Relaxed structures from a DFT study of an adlayer of Me-amd on Ru/Si-terminated CsCl-type RuSi(110)

They can include metastable forms and reference structures, such as a clean host or a free molecule. Learned potentials proposed many of the starting structures, and made any amorphous part.

A slab (C20H45N10Ru32Si32), relaxed in rev-vdW-DF2 with the first 32 atoms held:
139
Lattice="10.1525 0 0 -3.3842 9.5719 0 0 0 25" pbc="T T F"
Ru 0.846 1.196 6
Si 3.384 1.196 6
Ru 5.922 1.196 6
Si 8.46 1.196 6
Si 0 3.59 6
Ru 2.538 3.59 6
Si 5.076 3.59 6
Ru 7.614 3.59 6
Ru -0.846 5.982 6
Si 1.692 5.982 6
Ru 4.23 5.982 6
Si 6.768 5.982 6
Si -1.692 8.375 6
Ru 0.846 8.375 6
Si 3.384 8.375 6
Ru 5.922 8.375 6
Si 0 0 8.072
Ru 2.538 0 8.072
Si 5.076 0 8.072
Ru 7.614 0 8.072
Ru -0.846 2.393 8.072
Si 1.692 2.393 8.072
Ru 4.23 2.393 8.072
Si 6.768 2.393 8.072
Si -1.692 4.786 8.072
Ru 0.846 4.786 8.072
Si 3.384 4.786 8.072
Ru 5.922 4.786 8.072
Ru -2.538 7.179 8.072
Si 0 7.179 8.072
Ru 2.538 7.179 8.072
Si 5.076 7.179 8.072
Ru 2.527 3.546 9.998
Ru 4.237 5.982 9.989
Ru 5.977 1.129 10.093
Ru 0.794 1.174 10.076
Ru 7.53 3.609 10.063
Ru -0.827 5.979 10.089
Ru 5.926 8.373 10.104
Si 3.301 1.162 10.179
Si 8.453 1.2 10.218
Si 5.025 3.611 10.157
Si 3.422 8.294 10.203
Si -1.779 8.396 10.157
Ru 0.857 8.36 10.165
Si -0.01 3.594 10.286
Si 1.697 5.849 10.251
Si 6.701 5.961 10.258
Ru 4.221 2.371 12.049
Si -0.313 7.34 11.977
Si 6.721 2.455 12.119
Ru 2.643 6.991 12.09
Si 1.774 9.526 12.123
Si -0.021 0.09 12.162
Ru 2.457 0.078 12.172
Ru 9.226 2.488 12.161
Ru 5.599 4.793 12.221
Ru 7.512 7.073 12.31
Ru 4.22 9.481 12.272
Ru 1.686 4.064 12.39
Si 4.983 7.12 12.868
Si 7.822 4.603 12.951
H -0.155 5.133 13.196
Si 1.309 1.899 13.415
N 0.725 7.006 13.469
Si 3.716 4.25 13.581
N 0.763 9.284 13.756
C 0.525 5.648 13.903
H 1.513 5.104 13.988
H 4.484 1.758 14.11
C 0.837 8.051 14.324
N -2.256 7.184 14.419
N 4.212 9.535 14.397
H 6.726 1.849 14.552
H 8.489 1.819 14.599
H 6.879 8.986 14.636
C 4.359 0.823 14.686
N 4.837 7.345 14.72
H -0.429 3.398 14.762
N 7.917 4.904 14.793
H -1.53 9.133 14.815
C 7.582 1.291 14.941
H 0.058 5.582 14.884
H 2.689 6.319 15.044
C -2.383 8.484 15.037
H 5.768 5.55 15.071
C -2.056 6.169 15.232
C 4.48 8.542 15.219
H 5.282 0.67 15.252
H 3.519 0.946 15.378
N 0.966 1.917 15.367
H 6.557 3.434 15.376
H 1.114 3.962 15.427
C 0.33 3.221 15.533
N 3.376 4.39 15.45
C 5.419 6.404 15.652
C 7.394 3.994 15.8
C 0.968 7.97 15.802
C 2.652 5.584 15.856
H 7.541 1.316 16.035
H 1.61 5.384 16.13
H 1.98 8.263 16.12
H -2.503 8.416 16.125
H 8.143 3.307 16.207
H 6.233 6.885 16.195
H 0.76 6.977 16.191
H 0.271 8.698 16.245
N 4.8 2.833 16.444
H 4.738 6.03 16.415
H -0.119 3.361 16.521
C 3.797 3.631 16.54
C 1.2 1.349 16.617
H 6.95 4.538 16.642
H 3.083 6.067 16.744
C -1.661 6.328 16.697
C 4.436 8.68 16.727
N 2.281 0.709 16.945
H -1.137 7.264 16.883
H -1.004 5.492 16.985
H 5.44 8.887 17.125
H 3.768 9.478 17.064
H 9.268 1.724 17.235
H 4.099 7.745 17.187
H 7.631 6.298 17.382
H 5.053 1.013 17.46
C 5.282 2.088 17.576
H 6.382 2.177 17.62
C 0.093 1.49 17.667
H 1.98 4.104 17.666
C 3.029 3.841 17.842
H 0 0.544 18.219
C 2.389 0.134 18.269
H 0.338 2.259 18.421
H 3.045 2.925 18.439
H 3.475 4.647 18.45
H 0.004 9.255 18.389
H -1.735 8.902 18.47
H 4.902 2.398 18.566
H 2.272 0.874 19.086

A slab (C20H45N10Ru32Si32), relaxed in rev-vdW-DF2 with the first 32 atoms held:
139
Lattice="10.1525 0 0 -3.3842 9.5719 0 0 0 25" pbc="T T F"
Ru 0.846 1.196 6
Si 3.384 1.196 6
Ru 5.922 1.196 6
Si 8.46 1.196 6
Si 0 3.59 6
Ru 2.538 3.59 6
Si 5.076 3.59 6
Ru 7.614 3.59 6
Ru -0.846 5.982 6
Si 1.692 5.982 6
Ru 4.23 5.982 6
Si 6.768 5.982 6
Si -1.692 8.375 6
Ru 0.846 8.375 6
Si 3.384 8.375 6
Ru 5.922 8.375 6
Si 0 0 8.072
Ru 2.538 0 8.072
Si 5.076 0 8.072
Ru 7.614 0 8.072
Ru -0.846 2.393 8.072
Si 1.692 2.393 8.072
Ru 4.23 2.393 8.072
Si 6.768 2.393 8.072
Si -1.692 4.786 8.072
Ru 0.846 4.786 8.072
Si 3.384 4.786 8.072
Ru 5.922 4.786 8.072
Ru -2.538 7.179 8.072
Si 0 7.179 8.072
Ru 2.538 7.179 8.072
Si 5.076 7.179 8.072
Ru 2.535 3.546 9.995
Ru 4.241 5.986 9.992
Ru 5.971 1.129 10.083
Ru 0.798 1.177 10.075
Ru 7.531 3.607 10.063
Ru -0.839 5.978 10.088
Ru 5.926 8.379 10.107
Si 3.302 1.156 10.178
Si 8.457 1.21 10.216
Si 5.031 3.617 10.157
Si 3.421 8.302 10.2
Si -1.779 8.399 10.158
Ru 0.854 8.354 10.166
Si 0.011 3.606 10.296
Si 1.7 5.845 10.251
Si 6.704 5.967 10.27
Ru 4.235 2.359 12.047
Si -0.323 7.324 11.977
Si 6.734 2.476 12.106
Ru 2.639 7.002 12.084
Si 1.76 9.526 12.133
Si -0.016 0.117 12.159
Ru 2.467 0.07 12.179
Ru 9.25 2.499 12.166
Ru 5.587 4.795 12.236
Ru 7.5 7.092 12.328
Ru 4.21 9.514 12.259
Ru 1.748 4.094 12.414
Si 4.973 7.152 12.854
Si 7.787 4.65 13.042
H -0.149 5.095 13.132
Si 1.411 1.948 13.414
N 0.739 6.956 13.449
Si 3.766 4.163 13.633
N 0.771 9.231 13.781
C 0.521 5.593 13.864
H 1.502 5.027 14.012
H 4.527 1.684 14.162
C 0.855 7.988 14.321
N 7.577 0.02 14.371
H 8.335 1.932 14.423
N -2.296 7.269 14.44
H -0.165 3.47 14.528
H 6.587 1.848 14.625
H 6.856 9.091 14.565
C 4.381 0.75 14.729
N 4.79 7.399 14.703
H 0.021 5.519 14.829
C 7.527 1.353 14.897
N 7.902 4.995 14.888
H -1.563 9.211 14.867
C -2.444 8.583 15.032
H 5.701 5.599 15.066
H 2.686 6.152 15.054
C 4.451 8.603 15.198
H 5.291 0.562 15.304
C -2.082 6.282 15.28
H 3.541 0.877 15.422
N 1.068 2.027 15.407
C 0.062 3.065 15.517
H 6.796 3.348 15.533
N 3.464 4.266 15.486
C 5.35 6.456 15.644
C 1.008 7.859 15.794
H -0.873 2.665 15.891
C 2.634 5.401 15.852
H 7.642 1.4 15.987
C 7.391 4.149 15.961
H 1.592 5.12 16.033
H 2.034 8.106 16.103
H -2.64 8.533 16.111
H 0.362 3.885 16.195
H 0.77 6.861 16.156
H 6.164 6.923 16.199
H 0.345 8.595 16.27
H 4.645 6.098 16.394
N 4.924 2.747 16.482
C 3.923 3.548 16.582
H 8.164 3.748 16.632
H 6.684 4.697 16.596
C 1.302 1.463 16.66
C -1.7 6.492 16.739
C 4.414 8.758 16.705
H 2.974 5.903 16.769
H -1.222 7.455 16.904
N 2.342 0.738 16.951
H -1.008 5.695 17.049
H 3.73 9.547 17.029
H 5.417 8.991 17.1
H 4.095 7.824 17.181
H 9.387 1.555 17.392
H 7.587 6.43 17.418
H 5.171 0.97 17.573
C 5.432 2.044 17.629
H 6.535 2.106 17.632
C 0.257 1.74 17.746
H 2.145 4.053 17.759
C 3.201 3.802 17.903
H 0.283 2.784 18.095
C 2.5 0.18 18.275
H 0.065 9.191 18.321
H 3.244 2.911 18.535
H 3.666 4.633 18.462
H 0.424 1.101 18.619
H 5.099 2.408 18.617
H -1.686 9.04 18.563
H 2.551 0.939 19.082

A slab (C20H45N10Ru32Si32), relaxed in rev-vdW-DF2 with the first 32 atoms held:
139
Lattice="10.1525 0 0 -3.3842 9.5719 0 0 0 25" pbc="T T F"
Ru 0.846 1.196 6
Si 3.384 1.196 6
Ru 5.922 1.196 6
Si 8.46 1.196 6
Si 0 3.59 6
Ru 2.538 3.59 6
Si 5.076 3.59 6
Ru 7.614 3.59 6
Ru -0.846 5.982 6
Si 1.692 5.982 6
Ru 4.23 5.982 6
Si 6.768 5.982 6
Si -1.692 8.375 6
Ru 0.846 8.375 6
Si 3.384 8.375 6
Ru 5.922 8.375 6
Si 0 0 8.072
Ru 2.538 0 8.072
Si 5.076 0 8.072
Ru 7.614 0 8.072
Ru -0.846 2.393 8.072
Si 1.692 2.393 8.072
Ru 4.23 2.393 8.072
Si 6.768 2.393 8.072
Si -1.692 4.786 8.072
Ru 0.846 4.786 8.072
Si 3.384 4.786 8.072
Ru 5.922 4.786 8.072
Ru -2.538 7.179 8.072
Si 0 7.179 8.072
Ru 2.538 7.179 8.072
Si 5.076 7.179 8.072
Ru 5.996 1.226 10.042
Ru -0.94 6.039 10.043
Ru 5.902 8.291 10.027
Ru 0.848 8.388 9.999
Ru 0.828 1.212 10.05
Ru 7.669 3.585 10.117
Si 3.431 1.139 10.198
Si 8.53 1.185 10.153
Ru 2.566 3.523 10.244
Si 5.127 3.544 10.206
Si 0.04 3.646 10.189
Ru 4.188 5.915 10.201
Si 6.744 5.955 10.225
Si 1.677 6.089 10.164
Si -1.73 8.408 10.213
Si 3.356 8.453 10.231
Si 6.852 2.291 12.144
Si -1.677 4.981 12.107
Ru 0.752 5.065 12.051
Si 4.95 7.237 12.074
Ru -0.897 9.542 12.107
Ru 7.902 0.08 12.157
Ru 4.404 2.137 12.165
Si 3.605 4.543 12.186
Ru 2.431 7.439 12.213
Si 1.707 2.273 12.278
Ru -0.683 2.549 12.25
Ru 6.037 4.627 12.278
Ru 7.412 7.277 12.256
Si -0.273 7.235 12.719
Si 0.232 0.262 13.115
Si 5.642 0.086 13.212
H 4.05 2.575 14.009
N 3.348 4.905 13.953
H 1.267 5.403 14.013
H 2.507 6.851 13.999
N 1.958 2.545 14.088
N -0.207 3.142 14.197
C 2.28 5.768 14.313
H 8.301 1.173 14.424
H 6.122 2.346 14.364
N 7.205 7.323 14.36
H 5.362 8.302 14.43
H 7.963 3.525 14.457
N 5.576 4.611 14.485
H 3.293 1.011 14.616
C 3.209 2.101 14.604
N -0.639 7.272 14.57
H -1.118 4.931 14.69
H 5.254 6.61 14.703
C 0.94 2.98 14.826
C -1.24 3.847 14.876
C 4.328 4.753 14.867
C 5.873 7.472 14.926
H 1.318 7.805 14.931
N -0.01 0.454 15.08
C -1.877 7.247 15.123
N 5.839 0.426 15.175
H 7.397 5.173 15.242
C 6.032 1.854 15.336
C 8.774 0.832 15.354
H 2.234 5.954 15.389
C 0.419 7.595 15.496
H 3.385 2.46 15.623
C 6.477 4.772 15.619
H 8.169 0 15.729
H 6.94 2.071 15.9
H 5.201 2.344 15.854
H -1.264 3.687 15.966
H 5.861 7.668 16.004
H 0.176 8.517 16.037
H 8.733 1.649 16.087
H 6.67 3.856 16.187
H 0.623 6.786 16.219
C 0.69 0.332 16.258
N 1.985 0.403 16.319
C 1.042 3.311 16.289
C 3.989 4.83 16.332
H 6.097 5.503 16.334
C 2.656 9.351 16.388
H 0.898 4.392 16.453
H 2.927 4.706 16.517
N 2.867 8.07 16.507
C -1.924 7 16.619
H 1.994 2.997 16.717
H 4.287 5.806 16.735
H -1.52 5.993 16.82
H 0.252 2.802 16.855
H 4.529 4.057 16.899
H 7.22 7.043 17.032
H -1.298 7.702 17.169
H 3.644 0.89 17.45
H 5.716 9.195 17.41
C 10.043 0.163 17.556
C 2.615 0.542 17.608
C 6.095 0.653 17.65
H 5.561 1.604 17.59
H 2.722 6.416 17.789
C 2.834 7.506 17.845
H 7.149 0.887 17.877
H -0.364 1.133 18.017
H -0.686 9.173 18.198
H 2.117 1.273 18.276
H -2.892 9.184 18.291
H 3.757 7.703 18.432
H 5.699 0.112 18.515
H 1.983 7.859 18.459
